Relaxed surfaces of RuGe (P213)

Miller indices refer to the conventional cell with roughly a = 4.9 Å. A slab's termination, or an adsorbate's site, needn't be the most stable one. Unless it was free, the lattice is the bulk crystal's, which may come from another functional.

A (100) slab (8 Ge and 8 Ru atoms), relaxed in r2SCAN+rVV10:
16
Lattice="4.8379 0 0 0 4.8379 0 0 0 22.8543" pbc="T T F"
Ge 3.321 3.2 7.377
Ru 3.999 0.786 7.488
Ge 1.567 0.638 8.013
Ru 0.767 3.013 8.397
Ru 3.048 4.174 9.694
Ge 4.047 1.662 9.78
Ge 0.787 4.056 10.632
Ru 1.814 1.783 10.815
Ru 4.233 0.636 12.039
Ge 3.206 3.201 12.222
Ge 1.628 0.757 13.075
Ru 0.629 3.083 13.16
Ru 3.186 4.244 14.457
Ge 3.986 1.781 14.841
Ru 1.58 1.633 15.366
Ge 0.902 4.057 15.477

A (100) slab with O added as an adsorbate (16 Ge, 1 O and 16 Ru atoms), relaxed in r2SCAN+rVV10 with the first 20 atoms held:
33
Lattice="4.8379 4.8379 0 -4.8379 4.8379 0 0 0 22.8543" pbc="T T F"
Ge -1.517 3.2 6.127
Ge -1.517 8.038 6.127
Ru -0.839 5.623 6.238
Ru 3.999 5.623 6.238
Ge -3.271 5.476 6.763
Ge 1.567 5.476 6.763
Ru 0.767 3.013 7.147
Ru 0.767 7.851 7.147
Ru -1.79 4.174 8.444
Ru 3.048 4.174 8.444
Ge -0.791 1.662 8.53
Ge -0.791 6.5 8.53
Ge -4.051 4.056 9.382
Ge 0.787 4.056 9.382
Ru -3.024 6.62 9.565
Ru 1.814 6.62 9.565
Ru -0.605 0.636 10.789
Ru -0.605 5.474 10.789
Ge -1.632 3.201 10.972
Ge -1.632 8.039 10.972
Ge -3.202 5.584 11.809
Ge 1.639 5.612 11.815
Ru 0.613 7.937 11.884
Ru 0.654 3.06 11.997
Ru -1.702 4.212 13.184
Ru 3.132 4.196 13.193
Ge -0.849 1.678 13.461
Ge -0.812 6.534 13.495
Ru 1.617 6.602 14.109
Ru 1.678 1.687 14.208
Ge -4.019 4.152 14.174
Ge 0.717 4.32 14.219
O 0.935 2.959 15.414

A (100) slab with O added as an adsorbate (16 Ge, 1 O and 16 Ru atoms), relaxed in r2SCAN+rVV10 with the first 20 atoms held:
33
Lattice="4.8379 4.8379 0 -4.8379 4.8379 0 0 0 22.8543" pbc="T T F"
Ge -1.517 3.2 6.127
Ge -1.517 8.038 6.127
Ru -0.839 5.623 6.238
Ru 3.999 5.623 6.238
Ge -3.271 5.476 6.763
Ge 1.567 5.476 6.763
Ru 0.767 3.013 7.147
Ru 0.767 7.851 7.147
Ru -1.79 4.174 8.444
Ru 3.048 4.174 8.444
Ge -0.791 1.662 8.53
Ge -0.791 6.5 8.53
Ge -4.051 4.056 9.382
Ge 0.787 4.056 9.382
Ru -3.024 6.62 9.565
Ru 1.814 6.62 9.565
Ru -0.605 0.636 10.789
Ru -0.605 5.474 10.789
Ge -1.632 3.201 10.972
Ge -1.632 8.039 10.972
Ge -3.192 5.616 11.81
Ge 1.653 5.593 11.829
Ru 0.629 3.042 11.936
Ru 0.641 7.94 11.866
Ru 3.171 4.165 13.225
Ru -1.694 4.27 13.213
Ge -0.762 6.555 13.505
Ge -0.743 1.689 13.573
Ru 1.663 6.577 14.096
Ge -4.056 4.092 14.155
Ge 0.776 4.234 14.16
Ru 1.735 1.838 14.506
O 1.796 1.853 16.186

A (100) slab with S added as an adsorbate (16 Ge, 16 Ru and 1 S atoms), relaxed in r2SCAN+rVV10 with the first 20 atoms held:
33
Lattice="4.8379 4.8379 0 -4.8379 4.8379 0 0 0 22.8543" pbc="T T F"
Ge -1.517 3.2 6.127
Ge -1.517 8.038 6.127
Ru -0.839 5.623 6.238
Ru 3.999 5.623 6.238
Ge -3.271 5.476 6.763
Ge 1.567 5.476 6.763
Ru 0.767 3.013 7.147
Ru 0.767 7.851 7.147
Ru -1.79 4.174 8.444
Ru 3.048 4.174 8.444
Ge -0.791 1.662 8.53
Ge -0.791 6.5 8.53
Ge -4.051 4.056 9.382
Ge 0.787 4.056 9.382
Ru -3.024 6.62 9.565
Ru 1.814 6.62 9.565
Ru -0.605 0.636 10.789
Ru -0.605 5.474 10.789
Ge -1.632 3.201 10.972
Ge -1.632 8.039 10.972
Ge -3.191 5.551 11.743
Ge 1.689 5.582 11.796
Ru 0.626 7.942 11.881
Ru 0.648 3.043 11.982
Ru -1.724 4.179 13.187
Ru 3.123 4.149 13.303
Ge -0.747 6.517 13.411
Ge -0.753 1.648 13.549
Ru 1.679 6.598 14.05
Ge 0.551 4.414 14.144
Ru -3.061 6.432 14.102
Ge -4.033 4.117 14.216
S 2.108 3.39 15.417

A (100) slab with S added as an adsorbate (16 Ge, 16 Ru and 1 S atoms), relaxed in r2SCAN+rVV10 with the first 20 atoms held:
33
Lattice="4.8379 4.8379 0 -4.8379 4.8379 0 0 0 22.8543" pbc="T T F"
Ge -1.517 3.2 6.127
Ge -1.517 8.038 6.127
Ru -0.839 5.623 6.238
Ru 3.999 5.623 6.238
Ge -3.271 5.476 6.763
Ge 1.567 5.476 6.763
Ru 0.767 3.013 7.147
Ru 0.767 7.851 7.147
Ru -1.79 4.174 8.444
Ru 3.048 4.174 8.444
Ge -0.791 1.662 8.53
Ge -0.791 6.5 8.53
Ge -4.051 4.056 9.382
Ge 0.787 4.056 9.382
Ru -3.024 6.62 9.565
Ru 1.814 6.62 9.565
Ru -0.605 0.636 10.789
Ru -0.605 5.474 10.789
Ge -1.632 3.201 10.972
Ge -1.632 8.039 10.972
Ge -3.208 5.584 11.798
Ge 1.647 5.611 11.807
Ru 0.612 7.939 11.883
Ru 0.645 3.057 12.014
Ru -1.718 4.229 13.173
Ru 3.143 4.21 13.201
Ge -0.823 1.696 13.524
Ge -0.804 6.555 13.52
Ru 1.632 6.606 14.085
Ge -4.034 4.118 14.193
Ge 0.751 4.322 14.201
Ru -3.147 6.451 14.226
S 0.667 2.787 15.844

A (100) slab (16 Ge and 16 Ru atoms), relaxed in r2SCAN+rVV10 with the first 20 atoms held:
32
Lattice="4.8379 4.8379 0 -4.8379 4.8379 0 0 0 22.8543" pbc="T T F"
Ge -1.517 3.2 6.127
Ge -1.517 8.038 6.127
Ru -0.839 5.623 6.238
Ru 3.999 5.623 6.238
Ge -3.271 5.476 6.763
Ge 1.567 5.476 6.763
Ru 0.767 3.013 7.147
Ru 0.767 7.851 7.147
Ru -1.79 4.174 8.444
Ru 3.048 4.174 8.444
Ge -0.791 1.662 8.53
Ge -0.791 6.5 8.53
Ge -4.051 4.056 9.382
Ge 0.787 4.056 9.382
Ru -3.024 6.62 9.565
Ru 1.814 6.62 9.565
Ru -0.605 0.636 10.789
Ru -0.605 5.474 10.789
Ge -1.632 3.201 10.972
Ge -1.632 8.039 10.972
Ge -3.213 5.596 11.825
Ge 1.629 5.598 11.824
Ru 0.628 3.086 11.91
Ru 0.626 7.925 11.912
Ru -1.658 4.243 13.203
Ru 3.186 4.243 13.208
Ge -0.852 1.786 13.598
Ge -0.85 6.614 13.582
Ru 1.581 1.638 14.112
Ru 1.581 6.477 14.113
Ge -3.939 4.059 14.236
Ge 0.903 4.063 14.228

A (100) slab (16 Ge and 16 Ru atoms), relaxed in HSE06+D4 with the first 20 atoms held:
32
Lattice="4.8379 4.8379 0 -4.8379 4.8379 0 0 0 22.8543" pbc="T T F"
Ge -1.517 3.2 6.127
Ge -1.517 8.038 6.127
Ru -0.839 5.623 6.238
Ru 3.999 5.623 6.238
Ge -3.271 5.476 6.763
Ge 1.567 5.476 6.763
Ru 0.767 3.013 7.147
Ru 0.767 7.851 7.147
Ru -1.79 4.174 8.444
Ru 3.048 4.174 8.444
Ge -0.791 1.662 8.53
Ge -0.791 6.5 8.53
Ge -4.051 4.056 9.382
Ge 0.787 4.056 9.382
Ru -3.024 6.62 9.565
Ru 1.814 6.62 9.565
Ru -0.605 0.636 10.789
Ru -0.605 5.474 10.789
Ge -1.632 3.201 10.972
Ge -1.632 8.039 10.972
Ge -3.213 5.592 11.781
Ge 1.625 5.592 11.781
Ru 0.623 3.068 11.893
Ru 0.623 7.906 11.893
Ru -1.674 4.224 13.19
Ru 3.164 4.224 13.19
Ge -0.889 1.748 13.458
Ge -0.889 6.585 13.458
Ru 1.529 1.592 14.086
Ru 1.529 6.43 14.086
Ge -3.916 3.996 14.162
Ge 0.922 3.996 14.162

A (100) slab with O added as an adsorbate (16 Ge, 1 O and 16 Ru atoms), relaxed in HSE06+D4 with the first 20 atoms held:
33
Lattice="4.8379 4.8379 0 -4.8379 4.8379 0 0 0 22.8543" pbc="T T F"
Ge -1.517 3.2 6.127
Ge -1.517 8.038 6.127
Ru -0.839 5.623 6.238
Ru 3.999 5.623 6.238
Ge -3.271 5.476 6.763
Ge 1.567 5.476 6.763
Ru 0.767 3.013 7.147
Ru 0.767 7.851 7.147
Ru -1.79 4.174 8.444
Ru 3.048 4.174 8.444
Ge -0.791 1.662 8.53
Ge -0.791 6.5 8.53
Ge -4.051 4.056 9.382
Ge 0.787 4.056 9.382
Ru -3.024 6.62 9.565
Ru 1.814 6.62 9.565
Ru -0.605 0.636 10.789
Ru -0.605 5.474 10.789
Ge -1.632 3.201 10.972
Ge -1.632 8.039 10.972
Ge -3.196 5.602 11.777
Ge 1.636 5.593 11.784
Ru 0.606 3.081 11.856
Ru 0.656 7.895 11.967
Ru 3.12 4.195 13.144
Ru -1.7 4.2 13.174
Ge -0.832 1.669 13.385
Ge -0.866 6.515 13.374
Ru 1.591 1.733 14.084
Ge 0.811 4.119 14.1
Ge -4.104 4.289 14.136
Ru 1.664 6.494 14.175
O 0.904 7.792 15.335

A (100) slab with S added as an adsorbate (16 Ge, 16 Ru and 1 S atoms), relaxed in HSE06+D4 with the first 20 atoms held:
33
Lattice="4.8379 4.8379 0 -4.8379 4.8379 0 0 0 22.8543" pbc="T T F"
Ge -1.517 3.2 6.127
Ge -1.517 8.038 6.127
Ru -0.839 5.623 6.238
Ru 3.999 5.623 6.238
Ge -3.271 5.476 6.763
Ge 1.567 5.476 6.763
Ru 0.767 3.013 7.147
Ru 0.767 7.851 7.147
Ru -1.79 4.174 8.444
Ru 3.048 4.174 8.444
Ge -0.791 1.662 8.53
Ge -0.791 6.5 8.53
Ge -4.051 4.056 9.382
Ge 0.787 4.056 9.382
Ru -3.024 6.62 9.565
Ru 1.814 6.62 9.565
Ru -0.605 0.636 10.789
Ru -0.605 5.474 10.789
Ge -1.632 3.201 10.972
Ge -1.632 8.039 10.972
Ge -3.193 5.56 11.713
Ge 1.688 5.593 11.764
Ru 0.621 7.936 11.85
Ru 0.648 3.045 11.955
Ru -1.738 4.19 13.152
Ru 3.112 4.137 13.276
Ge -0.761 6.516 13.335
Ge -0.776 1.647 13.452
Ru 1.661 6.587 14.015
Ge -4.033 4.113 14.139
Ge 0.533 4.416 14.053
Ru -3.06 6.43 14.064
S 2.06 3.412 15.335
